Relaxed surfaces of Sn4Hf2Ta2O13 (C2221)

Miller indices refer to the conventional cell with roughly a = 10.6 Å, b = 10.6 Å, c = 10.6 Å. A slab's termination, or an adsorbate's site, needn't be the most stable one. Unless it was free, the lattice is the bulk crystal's, which may come from another functional.

A (111) slab (8 Hf, 52 O, 16 Sn and 8 Ta atoms), relaxed in r2SCAN with the first 32 atoms held:
84
Lattice="7.5613 0 0 -0.0503 13.0707 0 0 0 27.1205" pbc="T T F"
O 1.66 12.088 11.395
O 5.851 5.331 11.708
Sn 3.673 0.239 12.006
Sn 0.092 0.274 12.154
Sn 5.97 3.201 12.18
Sn 1.464 9.851 12.217
Ta 5.617 9.778 12.282
Hf 1.923 3.287 12.354
Sn 7.469 6.463 12.643
Sn 3.889 6.311 12.659
O 1.833 1.388 13.349
O 0.311 4.17 13.346
O 5.728 7.959 13.299
O 7.203 10.507 13.371
O 3.338 4.274 13.453
O 4.464 10.477 13.668
O 4.266 6.225 14.845
O 7.218 6.323 14.917
O 1.937 10.438 15.019
O 3.267 12.774 15.036
O 5.624 3.831 15.12
O 0.321 12.878 15.1
Ta 1.944 1.03 15.402
Hf 0.023 4.292 15.41
Sn 1.591 7.455 15.397
Hf 5.639 7.647 15.42
Hf -0.023 10.864 15.358
Ta 3.746 10.926 15.406
Sn 6.098 0.992 15.493
Ta 3.815 4.357 15.452
O 3.097 2.568 15.604
O 5.628 11.599 16.004
O 5.366 1.835 8.012
O 0.456 3.982 8.62
O 4.224 10.259 8.631
O 6.963 10.432 8.551
O 2.001 1.453 8.743
O 3.224 3.893 8.685
O 3.103 6.724 8.949
O 5.574 7.823 8.999
Sn 1.689 12.413 9.025
Hf 7.209 2.184 9.137
Sn 5.943 5.655 9.116
O 0.368 6.586 9.072
Ta 3.871 2.112 9.175
Ta 1.891 5.202 9.191
Hf 5.588 11.754 9.213
Hf 7.477 8.682 9.267
O 7.184 0.096 9.353
Ta 3.751 8.611 9.378
O 1.885 9.04 9.519
O 4.135 0.106 9.703
O 5.579 2.916 10.123
O 1.91 4.861 10.982
O 3.267 2.224 11.119
O 0.36 2.322 11.112
O 5.605 11.281 11.081
O 4.215 8.919 11.151
O 7.172 9.053 11.163
O 0.392 2.299 15.618
O 7.29 8.838 15.751
O 1.907 5.134 15.914
O 4.231 9.036 15.863
O 4.354 4.695 17.224
O 1.959 0.707 17.343
O 3.27 10.971 17.316
O 0.384 11.168 17.337
O 5.479 7.129 17.352
O 7.251 4.408 17.451
O 1.829 7.659 17.466
O 6.142 0.821 17.633
Sn 3.6 8.942 18.241
Sn 1.635 5.417 18.332
Ta 5.853 5.522 18.324
Sn 6.107 11.739 18.335
Sn 3.744 1.523 18.615
Sn 0.129 8.613 18.598
Sn 0.257 1.566 18.727
Hf 1.89 11.703 18.683
O 7.524 6.488 19.014
O 1.873 9.819 19.345
O 0.259 12.723 19.443
O 3.326 12.874 19.492
O 5.103 5.19 19.866

A (111) slab (8 Hf, 52 O, 16 Sn and 8 Ta atoms), relaxed in r2SCAN with the first 32 atoms held:
84
Lattice="7.5613 0 0 -0.0503 13.0707 0 0 0 27.6533" pbc="T T F"
O 1.609 7.765 11.714
O 5.801 1.008 12.026
Sn 3.572 8.987 12.324
Sn 1.413 5.528 12.535
Sn -0.009 9.022 12.473
Sn 5.87 11.949 12.498
Ta 5.567 5.455 12.6
Hf 1.822 12.035 12.672
Sn 3.838 1.988 12.978
Sn 7.419 2.14 12.961
O 5.678 3.636 13.617
O 7.153 6.184 13.689
O 1.732 10.136 13.668
O 0.21 12.918 13.664
O 3.238 13.022 13.771
O 4.414 6.154 13.986
O 4.216 1.902 15.163
O 7.168 2 15.235
O 1.887 6.115 15.337
O 3.217 8.451 15.354
O 0.271 8.555 15.418
O 5.523 12.579 15.438
Sn 1.541 3.132 15.715
Hf 5.588 3.324 15.739
Hf 7.488 6.542 15.676
Ta 3.696 6.603 15.724
Ta 1.843 9.778 15.72
Hf 7.484 13.04 15.729
Ta 3.765 0.035 15.77
Sn 5.997 9.74 15.811
O 2.997 11.316 15.922
O 5.578 7.276 16.322
O 1.825 1.174 7.539
O 1.879 10.41 8.847
O 4.197 6.162 8.924
O 7.09 6.32 8.974
O 5.538 3.824 9.089
O 5.49 11.11 9.175
O 0.141 12.871 9.24
Ta 1.907 1.095 9.281
Sn 1.354 7.505 9.26
O 3.271 12.732 9.281
Sn 6.108 1.173 9.387
Hf -0.031 10.896 9.452
O 0.288 2.398 9.641
O 3.113 2.619 9.59
Ta 3.778 4.41 9.649
Hf 7.438 4.392 9.574
O 1.849 4.999 9.646
Hf 5.483 7.532 9.606
O 7.121 8.856 9.624
Ta 3.591 10.924 9.566
O 4.076 8.954 10.007
O 1.838 0.393 11.355
O 4.184 4.655 11.449
O 0.234 11.004 11.429
O 3.231 10.981 11.438
O 7.132 4.767 11.47
O 5.544 7.023 11.47
O 0.272 11.044 15.959
O 1.876 0.718 16.147
O 7.247 4.514 16.09
O 4.198 4.692 16.166
O 4.298 0.405 17.563
O 3.215 6.799 17.605
O 1.764 9.476 17.62
O 7.085 0.313 17.678
O 0.391 6.864 17.692
O 1.469 2.897 17.847
O 5.636 2.921 17.778
O 5.987 9.675 17.993
Sn 1.345 0.856 18.718
Sn 6.149 7.411 18.68
Hf 2.002 7.859 18.745
Sn 3.876 3.75 18.792
Sn 7.353 3.788 18.858
Sn 4.005 10.648 18.911
Ta 5.563 0.859 19.001
Sn 0.085 10.466 19.13
O 7.188 1.842 19.705
O 3.421 8.855 19.721
O 4.252 1.992 19.803
O 0.268 8.512 19.754
O 5.442 12.306 19.842

A (110) slab (8 Hf, 52 O, 16 Sn and 8 Ta atoms), relaxed in r2SCAN with the first 29 atoms held:
84
Lattice="7.5613 0 0 0 10.6618 0 0 0 28.9975" pbc="T T F"
Sn 5.97 3.867 11.903
Hf 1.923 4.037 11.995
Hf 5.639 9.368 11.974
Sn 1.591 9.198 12.065
O 0.311 5.331 12.293
O 3.338 5.478 12.32
O 4.266 7.875 12.327
O 7.218 7.996 12.329
Sn 3.673 1.35 13.474
Sn 0.092 1.464 13.575
O 1.71 0 13.683
O 1.933 7.598 13.804
O 1.833 3.064 13.905
O 5.624 6.081 13.936
Hf 0.023 6.625 13.907
Ta 3.815 6.703 13.903
O 5.622 9.912 13.934
O 3.097 5.331 15.061
O 0.358 5.184 15.32
O 4.294 7.996 15.273
O 7.24 8.118 15.282
Sn 1.514 9.312 15.647
Ta 5.668 9.29 15.743
Ta 1.944 3.959 15.787
Sn 6.098 3.981 15.883
O 0.372 2.787 16.248
O 7.253 10.515 16.209
O 3.318 2.665 16.256
O 4.514 0 16.468
O 2.2 4.623 6.92
O 6.305 8.693 6.993
Sn 0.62 9.428 7.308
O 3.574 8.416 7.978
Sn 5.96 3.407 8.057
O 0.397 2.334 8.299
Ta 1.617 3.892 8.379
Ta 5.094 9.224 8.356
O 7.385 4.857 8.537
O 4.499 0.362 8.674
O 3.225 2.864 8.922
O 7.181 10.267 8.907
Hf 0.035 1.183 10.02
O 2.005 0.729 10.107
Ta 3.737 1.445 10.051
O 5.757 2.388 10.067
O 1.868 4.806 10.115
Sn 7.558 6.358 10.054
O 5.44 8.465 10.073
Sn 3.914 6.654 10.457
O 5.69 5.449 10.587
O 4.312 0.237 11.646
O 0.425 2.614 11.626
O 3.372 2.601 11.709
O 7.25 0.04 11.76
Sn 4.337 6.747 17.446
Hf 0.045 1.29 17.608
Ta 3.933 1.428 17.612
Sn 0.457 6.576 17.646
O 5.571 8.415 17.624
O 5.711 2.198 17.688
O 1.831 4.632 17.668
O 6.23 5.343 17.707
O 2.028 0.718 17.756
O 4.301 0.001 19.161
O 7.227 0.03 19.203
O 3.439 2.603 19.168
O 0.339 2.688 19.247
Sn 2.309 9.698 19.175
O 7.122 7.501 19.426
Sn 6.189 4.043 19.565
Hf 5.934 9.247 19.576
Hf 1.938 3.978 19.675
O 3.402 5.416 20.093
O 4.131 8.156 20.171
O 0.352 5.201 20.293
O 2.098 0.294 20.799
Sn 3.726 1.607 21.097
Sn 0.39 1.408 21.193
Ta 3.708 6.769 21.277
Hf 7.405 7.048 21.315
O 2.022 2.893 21.394
O 6.676 8.883 21.416
O 1.917 7.098 21.893
O 5.46 6.405 21.956
